Relaxed structures: Fm-3m HfO2(110) on Pa-3 ZnSe2(110)

3 cells of HfO2(110) on 1 of ZnSe2(110), with [1-1-2] along [001]; the film is strained by +1.8% and +1.8% in the plane and −1.4% along its normal. The learned potential PET-MAD placed the film on the substrate, for up to three pairs of terminations. DFT then relaxed up to 6 Å on each side of the interface, with the rest of the substrate held and the rest of the film rigid, and the same atoms of each slab alone.

The interface (33 Hf, 66 O, 40 Se and 20 Zn atoms), relaxed in r2SCAN+rVV10:
159
Lattice="6.2798 0 0 0 8.881 0 0 0 56" pbc="T T F"
Se 5.268 6.658 6.976
Se 5.517 1.338 7.89
Se 0.806 3.151 7.961
Zn 3.226 6.68 8.314
Zn 3.244 2.303 8.467
Se 0.604 6.737 8.748
Se 3.87 4.518 9.36
Zn 6.217 0.055 10.042
Zn 0.167 4.402 10.129
Se 2.385 0.927 10.306
Se 3.82 7.939 10.357
Se 2.464 4.444 11.276
Se 5.613 2.226 11.486
Zn 3.14 2.22 12.468
Se 5.596 5.694 12.468
Zn 3.14 6.661 12.468
Se 0.683 7.627 12.468
Se 0.683 2.22 13.434
Se 3.823 0 13.722
Zn 0 0 14.688
Se 3.823 3.474 14.688
Zn 0 4.441 14.688
Se 2.457 5.407 14.688
Se 2.457 0 15.655
Se 5.596 6.661 15.942
Se 5.596 1.254 16.909
Zn 3.14 2.22 16.909
Se 0.683 3.187 16.909
Zn 3.14 6.661 16.909
Se 0.683 6.661 17.875
Se 3.823 4.441 18.163
Zn 0 0 19.129
Se 2.457 0.966 19.129
Zn 0 4.441 19.129
Se 3.823 7.915 19.129
Se 2.457 4.441 20.095
Se 5.596 2.22 20.383
Zn 3.14 2.22 21.349
Se 5.596 5.694 21.349
Zn 3.14 6.661 21.349
Se 0.683 7.627 21.349
Se 0.683 2.22 22.316
Se 3.823 0 22.603
Se 3.847 3.495 23.481
Zn 0.048 4.429 23.536
Se 2.488 5.424 23.608
Zn 0.07 8.865 23.565
Se 2.501 0.005 24.584
Se 5.586 6.624 24.766
Zn 3.246 2.391 25.654
Se 0.71 3.07 25.695
Se 5.558 1.197 25.79
Zn 3.308 6.315 26.007
Se 0.691 6.549 26.682
Se 3.56 4.209 27.314
Zn 5.902 4.451 27.437
Zn 6.198 8.667 27.75
Se 3.896 7.666 28.197
Se 2.213 0.474 28.589
Se 0.699 3.74 29.447
O 5.645 2.579 29.855
O 0.274 7.814 31.065
O 4.257 0.456 31.17
O 2.221 1.878 31.311
Hf 4.238 2.593 31.264
O 4.733 4.681 31.312
Hf 0.29 5.765 31.343
O 2.322 6.327 31.303
Hf 2.237 8.588 31.342
Hf 5.379 8.633 32.674
O 5.513 2.085 32.774
O 0.989 4.634 32.844
Hf 3.538 5.581 32.793
O 1.142 0.341 33.043
O 3.283 3.461 33.036
O 5.437 6.512 32.981
O 3.335 7.882 32.97
Hf 1.42 2.495 33.08
O 4.796 0.317 34.637
O 2.566 6.059 34.623
O 2.58 1.669 34.676
Hf 4.57 2.562 34.74
O 4.719 4.669 34.717
O 0.428 3.142 34.788
Hf 0.345 5.491 34.757
Hf 2.372 8.379 34.764
O 0.562 7.523 34.905
O 1.36 0.332 36.485
O 5.564 1.8 36.485
Hf 1.369 2.546 36.485
O 3.454 3.292 36.485
O 1.377 4.76 36.485
Hf 3.462 5.506 36.485
O 5.547 6.252 36.485
O 3.471 7.721 36.485
Hf 5.555 8.466 36.485
O 4.5 0.332 38.241
O 2.424 1.8 38.24
Hf 4.509 2.546 38.24
O 0.314 3.292 38.241
O 4.517 4.76 38.24
Hf 0.322 5.506 38.24
O 2.407 6.252 38.241
O 0.331 7.721 38.24
Hf 2.415 8.466 38.24
O 1.36 0.332 39.996
O 5.564 1.8 39.996
Hf 1.369 2.546 39.996
O 3.454 3.292 39.996
O 1.377 4.76 39.996
Hf 3.462 5.506 39.996
O 5.547 6.252 39.996
O 3.471 7.721 39.996
Hf 5.555 8.466 39.996
O 4.5 0.332 41.752
O 2.424 1.8 41.751
Hf 4.509 2.546 41.751
O 0.314 3.292 41.752
O 4.517 4.76 41.751
Hf 0.322 5.506 41.751
O 2.407 6.252 41.752
O 0.331 7.721 41.751
Hf 2.415 8.466 41.751
O 1.36 0.332 43.507
O 5.564 1.8 43.507
Hf 1.369 2.546 43.507
O 3.454 3.292 43.507
O 1.377 4.76 43.507
Hf 3.462 5.506 43.507
O 5.547 6.252 43.507
O 3.471 7.721 43.507
Hf 5.555 8.466 43.507
Hf 4.532 2.521 45.146
Hf 0.345 5.482 45.146
Hf 2.438 8.442 45.146
O 2.687 1.611 45.189
O 4.78 4.571 45.189
O 0.594 7.531 45.189
O 4.756 0.16 45.359
O 0.57 3.12 45.359
O 2.663 6.081 45.359
O 5.115 2.122 47.111
O 0.928 5.082 47.111
O 3.021 8.042 47.111
O 0.878 0.675 47.192
O 2.971 3.635 47.192
O 5.064 6.596 47.192
Hf 1.008 2.803 47.421
Hf 3.101 5.764 47.421
Hf 5.194 8.724 47.421
Hf 4.1 2.838 48.665
Hf 6.193 5.799 48.665
Hf 2.006 8.759 48.665
O 4.117 0.606 48.942
O 6.21 3.567 48.942
O 2.024 6.527 48.942
O 2.148 1.997 49.001
O 4.242 4.958 49.001
O 0.055 7.918 49.001

The strained slab of Fm-3m HfO2(110) alone (33 Hf and 66 O atoms), relaxed in r2SCAN+rVV10:
99
Lattice="6.2798 0 0 0 8.881 0 0 0 32" pbc="T T F"
O 2.154 1.971 7.018
O 4.247 4.932 7.018
O 0.061 7.892 7.018
O 4.124 0.58 7.074
O 6.217 3.54 7.074
O 2.031 6.5 7.074
Hf 4.114 2.806 7.35
Hf 6.207 5.767 7.35
Hf 2.02 8.727 7.35
Hf 1.026 2.769 8.589
Hf 3.119 5.73 8.588
Hf 5.212 8.69 8.588
O 0.914 0.628 8.838
O 3.007 3.588 8.838
O 5.1 6.549 8.838
O 5.152 2.073 8.885
O 0.966 5.033 8.885
O 3.059 7.994 8.885
O 4.753 0.137 10.646
O 0.567 3.097 10.646
O 2.66 6.058 10.646
O 2.687 1.591 10.808
Hf 4.533 2.503 10.836
O 4.781 4.551 10.808
Hf 0.347 5.463 10.836
O 0.594 7.511 10.808
Hf 2.44 8.423 10.836
O 1.36 0.311 12.488
O 5.563 1.78 12.487
Hf 1.368 2.526 12.487
O 3.453 3.272 12.488
O 1.377 4.74 12.487
Hf 3.461 5.486 12.487
O 5.546 6.232 12.488
O 3.47 7.7 12.487
Hf 5.555 8.446 12.487
O 4.5 0.311 14.243
O 2.423 1.78 14.243
Hf 4.508 2.526 14.243
O 0.313 3.272 14.243
O 4.516 4.74 14.243
Hf 0.321 5.486 14.243
O 2.406 6.232 14.243
O 0.33 7.7 14.243
Hf 2.415 8.446 14.243
O 1.36 0.311 15.999
O 5.563 1.78 15.998
Hf 1.368 2.526 15.998
O 3.453 3.272 15.999
O 1.377 4.74 15.998
Hf 3.461 5.486 15.998
O 5.546 6.232 15.999
O 3.47 7.7 15.998
Hf 5.555 8.446 15.998
O 4.5 0.311 17.754
O 2.423 1.78 17.754
Hf 4.508 2.526 17.754
O 0.313 3.272 17.754
O 4.516 4.74 17.754
Hf 0.321 5.486 17.754
O 2.406 6.232 17.754
O 0.33 7.7 17.754
Hf 2.415 8.446 17.754
O 1.36 0.311 19.51
O 5.563 1.78 19.509
Hf 1.368 2.526 19.509
O 3.453 3.272 19.51
O 1.377 4.74 19.509
Hf 3.461 5.486 19.509
O 5.546 6.232 19.51
O 3.47 7.7 19.509
Hf 5.555 8.446 19.509
Hf 4.531 2.501 21.149
Hf 0.344 5.461 21.149
Hf 2.438 8.422 21.149
O 2.686 1.59 21.191
O 4.779 4.551 21.191
O 0.593 7.511 21.191
O 4.755 0.14 21.361
O 0.569 3.1 21.361
O 2.662 6.06 21.361
O 5.114 2.101 23.113
O 0.927 5.062 23.113
O 3.021 8.022 23.113
O 0.877 0.655 23.195
O 2.97 3.615 23.195
O 5.064 6.575 23.195
Hf 1.007 2.783 23.424
Hf 3.1 5.743 23.424
Hf 5.194 8.704 23.424
Hf 4.099 2.818 24.668
Hf 6.192 5.778 24.668
Hf 2.006 8.739 24.668
O 4.116 0.586 24.945
O 6.21 3.547 24.945
O 2.023 6.507 24.945
O 2.147 1.977 25.003
O 4.241 4.937 25.003
O 0.054 7.898 25.003
